Relaxed point defects in HgZnTe2 (P-4m2)

Each is one defect in a periodic cell, named by the atoms that it adds and removes. Nearby atoms may have rearranged, and its site needn't be the most stable one. Unless it was free, the lattice is the bulk crystal's, which may come from another functional.

Te in place of one Zn atom (Hg24Te49Zn23, charge +2), relaxed in r2SCAN+rVV10:
96
Lattice="0 8.8785 12.6819 8.8785 -13.3178 0 8.8785 13.3178 0" pbc="T T T"
Hg 8.898 -0.005 0.003
Hg 13.311 4.446 0
Hg 8.893 4.451 0.002
Te 8.679 -11.099 1.529
Te 4.631 2.23 1.537
Te 8.858 -6.62 1.723
Te 4.452 -2.255 1.732
Te 8.882 -2.214 1.722
Te 13.314 -2.211 1.726
Te 8.892 2.225 1.716
Te 13.3 2.216 1.714
Te 4.451 6.703 1.728
Te 8.883 6.657 1.722
Te 13.307 6.655 1.721
Te 8.87 11.061 1.731
Zn 11.091 -6.516 3.094
Zn 11.105 10.946 3.108
Zn 6.632 -6.646 3.166
Zn 6.68 -2.233 3.168
Zn 11.097 -2.184 3.16
Te 2.219 2.219 3.205
Zn 6.739 2.217 3.236
Zn 11.096 2.217 3.187
Zn 15.457 2.217 3.228
Zn 11.095 6.611 3.167
Zn 6.681 6.671 3.166
Zn 6.645 11.079 3.169
Te 6.662 -4.439 4.612
Te 11.1 -4.386 4.623
Te 6.675 -0.012 4.615
Te 11.095 0.01 4.619
Te 15.512 -0.014 4.611
Te 11.096 4.421 4.623
Te 15.522 4.449 4.608
Te 6.675 4.451 4.611
Te 11.104 8.814 4.628
Te 6.663 8.876 4.613
Te 2.229 4.736 4.799
Te 11.084 13.021 4.803
Hg 8.875 -4.422 6.329
Hg 13.302 4.452 6.347
Hg 4.452 8.893 6.326
Hg 8.875 8.863 6.33
Hg 13.336 8.865 6.334
Hg 4.557 -0.007 6.417
Hg 8.901 0.012 6.355
Hg 13.287 0.014 6.357
Hg 8.898 4.45 6.351
Hg 4.577 4.459 6.434
Hg 17.627 4.462 6.422
Hg 8.715 13.314 6.445
Te 8.869 -6.62 8.085
Te 8.865 -2.214 8.057
Te 4.426 2.221 8.078
Te 8.87 2.229 8.058
Te 13.316 2.232 8.058
Te 4.448 6.702 8.088
Te 8.881 6.662 8.061
Te 13.31 6.661 8.061
Te 4.442 11.103 8.054
Te 8.87 11.061 8.083
Te 13.312 11.067 8.078
Te 8.882 15.551 8.085
Zn 6.657 -2.214 9.505
Zn 11.094 -2.203 9.464
Zn 6.669 2.238 9.507
Zn 11.094 2.258 9.488
Zn 2.22 6.638 9.509
Zn 6.682 6.663 9.511
Zn 11.095 6.667 9.503
Zn 15.511 6.664 9.511
Zn 6.64 11.093 9.511
Zn 11.095 11.094 9.521
Zn 11.098 15.532 9.544
Zn 6.636 15.555 9.511
Te 6.63 0.008 10.937
Te 11.101 0.011 10.917
Te 2.222 8.893 10.921
Te 6.69 13.322 10.939
Te 2.221 4.44 10.963
Te 6.661 4.447 10.951
Te 15.536 4.449 10.953
Te 11.098 4.451 10.953
Te 6.685 8.88 10.956
Te 11.095 8.877 10.955
Te 15.512 8.89 10.951
Te 11.1 13.309 10.957
Hg 8.881 0.176 12.58
Hg 4.437 8.707 12.592
Hg 4.442 13.508 12.579
Hg 8.887 22.026 12.588
Hg 4.453 4.403 12.658
Hg 8.881 4.481 12.655
Hg 13.317 4.487 12.658
Hg 13.302 8.868 12.678
Hg 8.872 17.725 12.66

Te in place of one Hg atom (Hg23Te49Zn24, charge +2), relaxed in r2SCAN+rVV10:
96
Lattice="0 8.8785 12.6819 8.8785 -13.3178 0 8.8785 13.3178 0" pbc="T T T"
Te 8.881 -13.31 0
Hg 8.881 0.006 0.016
Hg 4.469 4.459 -0.001
Hg 4.54 -0.002 0.082
Hg 13.225 -0.008 0.082
Te 8.877 -6.637 1.741
Te 4.433 -2.248 1.722
Te 8.864 -2.214 1.727
Te 13.297 -2.25 1.728
Te 4.437 2.242 1.726
Te 8.87 2.228 1.727
Te 13.303 2.239 1.727
Te 4.438 6.66 1.728
Te 8.875 6.652 1.738
Te 13.313 6.657 1.725
Te 8.88 -10.955 1.81
Te 8.872 10.967 1.805
Zn 6.642 -6.653 3.168
Zn 11.108 -6.652 3.171
Zn 6.658 -2.214 3.178
Zn 11.068 -2.211 3.176
Zn 2.288 2.203 3.234
Zn 6.665 2.226 3.179
Zn 11.074 2.225 3.18
Zn 15.459 2.205 3.225
Zn 6.648 6.666 3.174
Zn 11.104 6.66 3.171
Zn 6.571 11.112 3.224
Zn 11.163 11.108 3.228
Te 6.655 -4.438 4.609
Te 11.098 -4.435 4.611
Te 2.218 -0.004 4.648
Te 6.653 0.003 4.614
Te 11.094 0.003 4.616
Te 15.533 -0.005 4.645
Te 2.22 4.444 4.617
Te 6.663 4.449 4.615
Te 11.096 4.449 4.619
Te 15.535 4.443 4.615
Te 6.658 8.884 4.624
Te 11.092 8.876 4.621
Hg 8.877 -4.437 6.312
Hg 8.874 0.053 6.324
Hg 4.453 4.423 6.329
Hg 13.311 4.435 6.334
Hg 8.88 4.454 6.34
Hg 4.423 8.884 6.336
Hg 13.329 8.884 6.327
Hg 8.878 17.71 6.33
Hg 4.471 0.011 6.354
Hg 13.281 0.02 6.353
Hg 8.877 8.879 6.351
Hg 8.875 13.304 6.373
Te 8.878 -6.666 8.03
Te 8.876 -2.21 8.028
Te 4.431 2.223 8.065
Te 8.876 2.235 8.062
Te 13.318 2.232 8.064
Te 4.436 6.659 8.055
Te 8.873 6.664 8.067
Te 13.32 6.672 8.063
Te 4.435 11.097 8.068
Te 8.876 11.086 8.077
Te 13.318 11.091 8.065
Te 8.873 15.531 8.072
Zn 2.207 6.573 9.445
Zn 6.68 -2.135 9.454
Zn 11.073 -2.124 9.451
Zn 6.656 2.243 9.493
Zn 11.096 2.256 9.495
Zn 15.556 6.566 9.451
Zn 6.656 6.658 9.511
Zn 11.091 6.663 9.508
Zn 6.658 11.1 9.517
Zn 11.098 11.1 9.516
Zn 6.654 15.509 9.505
Zn 11.095 15.512 9.504
Te 2.331 8.885 10.865
Te 15.431 8.864 10.872
Te 6.644 0.019 10.953
Te 11.126 0.027 10.951
Te 2.244 4.428 10.952
Te 6.668 4.444 10.952
Te 15.515 4.42 10.955
Te 11.091 4.453 10.955
Te 6.666 8.879 10.955
Te 11.093 8.879 10.958
Te 6.667 13.31 10.958
Te 11.096 13.312 10.957
Hg 8.891 0.144 12.597
Hg 8.884 17.638 12.597
Hg 4.47 4.414 12.674
Hg 13.295 4.413 12.674
Hg 8.881 4.461 12.678
Hg 8.885 13.312 12.678
Hg 13.305 13.334 12.675

Hg in place of one Te atom (Hg25Te47Zn24, charge +2), relaxed in r2SCAN+rVV10:
96
Lattice="0 8.8785 12.6819 8.8785 -13.3178 0 8.8785 13.3178 0" pbc="T T T"
Hg 8.89 -4.462 0.002
Hg 4.53 -0.064 0.022
Hg 13.25 -0.065 0.012
Hg 8.89 -0.025 0.002
Hg 8.879 4.449 0.016
Hg 4.508 4.502 0.021
Hg 13.241 4.504 0.021
Hg 8.89 8.896 0.006
Te 4.455 -2.247 1.735
Te 8.874 -2.248 1.721
Te 13.299 -2.244 1.735
Te 4.489 2.221 1.671
Te 8.874 2.207 1.706
Te 13.256 2.218 1.669
Te 4.451 6.68 1.739
Te 8.873 6.679 1.719
Te 13.297 6.683 1.738
Hg 8.881 -11.108 1.808
Te 8.877 -6.707 1.756
Te 8.874 11.144 1.754
Zn 6.62 -6.661 3.169
Zn 11.131 -6.664 3.172
Zn 6.672 -2.231 3.187
Zn 11.076 -2.228 3.18
Zn 6.684 2.226 3.171
Zn 11.062 2.222 3.17
Zn 6.676 6.673 3.185
Zn 11.072 6.675 3.183
Zn 6.62 11.103 3.167
Zn 11.134 11.1 3.164
Zn 2.598 2.217 3.419
Zn 15.156 2.218 3.403
Te 6.663 -4.458 4.619
Te 11.095 -4.457 4.614
Te 2.194 -0.011 4.641
Te 6.665 0.003 4.607
Te 11.098 -0.001 4.608
Te 15.559 -0.01 4.64
Te 2.199 4.447 4.649
Te 6.674 4.442 4.613
Te 11.086 4.44 4.609
Te 15.576 4.449 4.637
Te 6.672 8.896 4.618
Te 11.09 8.895 4.62
Hg 8.884 -4.446 6.328
Hg 4.48 -0.002 6.345
Hg 8.886 0.017 6.331
Hg 13.293 4.438 6.329
Hg 8.882 8.846 6.35
Hg 4.447 8.87 6.318
Hg 13.319 8.858 6.328
Hg 13.284 0.002 6.357
Hg 4.488 4.432 6.352
Hg 8.887 4.419 6.36
Hg 8.879 13.335 6.415
Hg 8.886 17.754 6.427
Te 8.877 -2.221 8.042
Te 4.449 11.084 8.046
Te 13.3 11.087 8.041
Te 8.879 -6.632 8.084
Te 4.423 2.209 8.064
Te 8.866 2.201 8.082
Te 13.308 2.226 8.062
Te 8.877 6.641 8.067
Te 13.321 6.65 8.061
Te 4.437 6.662 8.057
Te 8.871 11.078 8.059
Te 8.863 15.541 8.106
Zn 6.659 -2.211 9.45
Zn 11.094 -2.211 9.456
Zn 6.638 2.211 9.512
Zn 11.092 2.211 9.508
Zn 6.658 6.632 9.508
Zn 11.097 6.63 9.507
Zn 2.234 6.667 9.509
Zn 15.528 6.661 9.513
Zn 6.658 11.094 9.51
Zn 11.083 11.097 9.503
Zn 6.626 15.548 9.53
Zn 11.094 15.544 9.527
Te 6.684 8.865 10.939
Te 11.085 8.867 10.934
Te 6.674 13.314 10.948
Te 11.076 13.312 10.945
Te 6.579 -0.039 10.962
Te 11.17 -0.033 10.961
Te 6.67 4.419 10.96
Te 11.096 4.418 10.958
Te 2.219 4.456 10.956
Te 15.546 4.458 10.967
Te 2.305 8.913 10.959
Te 15.468 8.919 10.954
Hg 8.875 0.293 12.439
Hg 8.889 21.898 12.428
Hg 4.447 4.44 12.649
Hg 13.32 4.437 12.657

One Zn vacancy (Hg24Te48Zn23, charge -2), relaxed in r2SCAN+rVV10:
95
Lattice="0 8.8785 12.6819 8.8785 -13.3178 0 8.8785 13.3178 0" pbc="T T T"
Hg 8.873 -4.479 0.015
Hg 13.333 -4.481 0.019
Hg 4.434 -4.403 0.02
Hg 8.876 -0.002 0.001
Hg 8.896 8.913 0.02
Hg 8.857 -13.155 0.093
Hg 8.859 -9.038 0.08
Hg 4.485 0.164 0.088
Hg 4.491 4.277 0.078
Te 8.891 -6.688 1.731
Te 4.421 -2.195 1.729
Te 8.87 -2.228 1.724
Te 13.327 -2.226 1.724
Te 8.877 2.222 1.718
Te 13.312 2.222 1.715
Te 4.427 6.626 1.729
Te 8.876 6.657 1.725
Te 13.32 6.657 1.723
Te 8.899 11.123 1.732
Te 9.038 -11.093 1.896
Te 4.269 2.224 1.894
Zn 6.589 2.222 3.078
Zn 15.597 2.217 3.075
Zn 6.674 -6.675 3.173
Zn 6.634 -2.207 3.173
Zn 11.1 -2.22 3.169
Zn 11.097 2.216 3.163
Zn 6.643 6.639 3.175
Zn 11.099 6.641 3.174
Zn 6.685 11.11 3.176
Zn 11.099 -6.712 3.259
Zn 11.099 11.135 3.274
Te 2.227 0.137 4.451
Te 2.226 4.296 4.452
Te 6.665 -4.442 4.622
Te 11.104 -4.429 4.628
Te 6.63 0.013 4.611
Te 11.102 0 4.621
Te 15.576 0.015 4.612
Te 6.623 4.422 4.617
Te 11.1 4.426 4.629
Te 15.569 4.422 4.611
Te 6.663 8.875 4.623
Te 11.103 8.852 4.634
Hg 4.286 -0.041 6.263
Hg 8.844 -0.005 6.315
Hg 13.361 -0.005 6.315
Hg 8.84 4.42 6.318
Hg 13.359 4.423 6.321
Hg 0.158 4.479 6.253
Hg 4.278 4.494 6.269
Hg 9.045 13.297 6.261
Hg 8.884 -4.436 6.358
Hg 4.447 8.887 6.359
Hg 8.881 8.881 6.357
Hg 13.329 8.875 6.357
Te 4.436 2.222 8.01
Te 8.877 15.543 8.013
Te 8.884 -6.67 8.065
Te 8.894 -2.212 8.077
Te 8.88 2.21 8.069
Te 13.316 2.211 8.069
Te 8.877 6.642 8.068
Te 13.323 6.644 8.073
Te 4.435 6.655 8.075
Te 4.436 11.11 8.082
Te 8.885 11.115 8.061
Te 13.329 11.106 8.068
Zn 6.668 -2.215 9.521
Zn 6.625 2.212 9.48
Zn 11.097 2.181 9.53
Zn 11.098 6.637 9.517
Zn 2.215 6.699 9.541
Zn 6.653 6.651 9.519
Zn 15.555 6.66 9.516
Zn 6.674 11.105 9.516
Zn 11.105 11.095 9.511
Zn 6.688 15.537 9.489
Zn 11.099 15.551 9.456
Zn 11.102 -2.225 9.568
Te 2.223 4.438 10.948
Te 11.104 13.333 10.944
Te 6.681 0.009 10.96
Te 11.107 -0.003 11.01
Te 6.654 4.425 10.958
Te 11.102 4.424 10.965
Te 15.549 4.433 10.96
Te 2.225 8.882 11.017
Te 6.649 8.875 10.962
Te 11.102 8.868 10.959
Te 15.563 8.877 10.966
Te 6.657 13.328 10.96
Hg 13.335 8.875 12.679
Hg 8.89 13.32 12.672
Hg 13.33 13.32 12.668

One Hg vacancy (Hg23Te48Zn24, charge -2), relaxed in r2SCAN+rVV10:
95
Lattice="0 8.8785 12.6819 8.8785 -13.3178 0 8.8785 13.3178 0" pbc="T T T"
Hg 8.882 -4.465 0.002
Hg 4.404 -4.404 0.006
Hg 13.357 -4.405 0.006
Hg 4.406 4.406 0.004
Hg 13.356 4.407 0.007
Hg 8.882 4.462 0.005
Hg 8.879 -9.072 0.123
Hg 8.882 9.071 0.125
Te 8.877 -11.398 1.585
Te 8.879 11.403 1.574
Te 8.877 -6.704 1.702
Te 4.405 -2.178 1.712
Te 8.875 -2.226 1.718
Te 13.349 -2.184 1.717
Te 4.407 2.18 1.714
Te 8.879 2.221 1.723
Te 13.35 2.182 1.717
Te 4.44 6.659 1.715
Te 8.88 6.699 1.706
Te 13.314 6.659 1.715
Zn 6.623 -2.22 3.142
Zn 11.127 -2.217 3.142
Zn 2.098 2.232 3.097
Zn 6.626 2.213 3.141
Zn 11.13 2.215 3.145
Zn 15.659 2.23 3.105
Zn 6.783 11.084 3.098
Zn 10.974 11.091 3.096
Zn 6.663 -6.659 3.165
Zn 11.09 -6.658 3.165
Zn 6.668 6.659 3.167
Zn 11.091 6.657 3.171
Te 6.659 -4.435 4.61
Te 11.103 -4.434 4.61
Te 2.215 0.001 4.601
Te 6.651 -0.002 4.607
Te 11.111 -0.001 4.609
Te 15.547 -0.005 4.6
Te 2.212 4.429 4.601
Te 6.654 4.433 4.617
Te 11.111 4.434 4.62
Te 15.552 4.433 4.603
Te 6.679 8.886 4.606
Te 11.085 8.89 4.602
Hg 8.883 -8.843 6.35
Hg 8.882 -4.437 6.35
Hg 4.409 -0.019 6.336
Hg 8.882 -0.04 6.327
Hg 13.357 -0.018 6.336
Hg 4.422 4.445 6.348
Hg 8.883 4.423 6.339
Hg 4.462 8.888 6.334
Hg 13.303 8.883 6.334
Hg 8.883 13.328 6.321
Hg 13.347 4.448 6.351
Hg 8.884 8.878 6.351
Te 8.882 -6.648 8.076
Te 8.876 -2.226 8.077
Te 4.437 2.214 8.072
Te 8.876 2.204 8.063
Te 13.315 2.215 8.071
Te 4.42 6.673 8.078
Te 8.882 6.651 8.072
Te 13.341 6.674 8.078
Te 4.418 11.087 8.087
Te 8.878 11.104 8.074
Te 13.334 11.083 8.084
Te 8.874 15.542 8.064
Zn 6.658 2.185 9.529
Zn 11.096 2.186 9.53
Zn 6.651 6.661 9.517
Zn 11.115 6.665 9.517
Zn 6.648 11.092 9.518
Zn 11.108 11.091 9.519
Zn 6.66 15.572 9.531
Zn 11.091 15.571 9.53
Zn 6.66 -2.34 9.583
Zn 11.094 -2.34 9.586
Zn 2.222 6.782 9.588
Zn 15.543 6.782 9.586
Te 6.693 -0.03 10.965
Te 11.064 -0.028 10.965
Te 6.648 4.429 10.963
Te 11.112 4.431 10.963
Te 2.187 4.467 10.964
Te 15.574 4.471 10.964
Te 6.624 8.875 10.983
Te 11.148 8.876 10.985
Te 6.651 13.326 10.966
Te 11.11 13.326 10.965
Te 1.886 8.881 11.109
Te 15.873 8.881 11.101
Hg 4.243 8.884 12.534
Hg 13.53 8.88 12.547
Hg 8.888 8.878 12.654
